Relaxed structures from a DFT study of these cases:
- bulk polar (Pca21) ZrO2; stress-free
- bulk fluorite-type NiSi2; stress-free
- a shorted capacitor of polar (Pca21) ZrO2 (001) between Ni-ended NiSi2(001) electrodes; 8 cation planes thick, fluorite-type NiSi2 strained to fit the film, abrupt single-domain model

They can include metastable forms, forms that only their symmetry keeps from distorting, and reference structures, such as a clean host or a free molecule. Many lattices were held, and may come from another functional. Learned potentials proposed many of the starting structures, and made any amorphous part.

A periodic stack of film and electrode (8 Ni, 32 O, 12 Si and 16 Zr atoms), relaxed in r2SCAN+rVV10 with its third lattice vector free:
68
Lattice="0 5.0591 0 -5.2694 0 0 -1.5711 2.5279 30.4395" pbc="T T T"
O -1.909 0.922 0.563
O -4.544 1.609 0.56
O -1.251 3.6 1.28
O -3.885 3.988 1.28
Zr -5.086 2.589 2.509
Zr -2.451 4.999 2.509
O -0.671 0.881 3.167
O -3.306 1.647 3.167
O -1.388 3.592 3.776
O -4.023 3.995 3.776
Zr -2.788 2.628 5.06
Zr -5.422 4.959 5.06
O -1.943 0.888 5.703
O -4.578 1.639 5.703
O -1.229 3.589 6.317
O -3.864 3.997 6.317
Zr -5.094 2.614 7.595
Zr -2.46 4.971 7.595
O -0.67 0.882 8.238
O -3.305 1.645 8.239
O -1.389 3.586 8.855
O -4.024 3.999 8.855
Zr -2.8 2.617 10.132
Zr -5.434 4.968 10.132
O -4.602 1.661 10.75
O -1.967 5.924 10.749
O -1.242 3.578 11.398
O -3.877 4.007 11.398
Zr -5.085 2.615 12.659
Zr -2.45 4.971 12.658
O -3.25 1.709 13.204
O -5.886 5.878 13.204
O -1.355 3.557 13.944
O -3.99 4.031 13.944
Zr -2.821 2.604 15.149
Zr -5.456 4.984 15.149
O -4.745 1.825 15.496
O -2.11 5.763 15.498
O -1.32 3.517 16.508
O -3.955 4.071 16.507
O -3.122 1.888 17.54
Zr -5.08 2.543 17.521
Zr -2.447 5.049 17.518
O -5.757 5.7 17.54
Ni -2.776 2.516 19.327
Ni -5.408 5.072 19.325
Si -4.095 3.803 20.587
Si -1.464 3.792 20.602
Si -4.108 6.325 20.681
Si -1.469 6.328 20.666
Ni -5.421 2.551 22.09
Ni -2.782 5.045 22.09
Si -4.1 3.797 23.477
Si -1.465 3.8 23.47
Si -4.101 6.329 23.45
Si -1.466 6.326 23.464
Ni -2.782 2.534 24.823
Ni -5.413 5.061 24.825
Si -4.095 6.327 26.218
Si -1.463 6.326 26.221
Si -4.102 3.792 26.332
Si -1.468 3.801 26.321
Ni -5.422 2.472 27.586
Ni -2.786 5.12 27.587
O -2.872 5.996 29.213
O -5.505 6.657 29.213
Zr -4.328 5.261 30.431
Zr -1.693 7.385 30.434
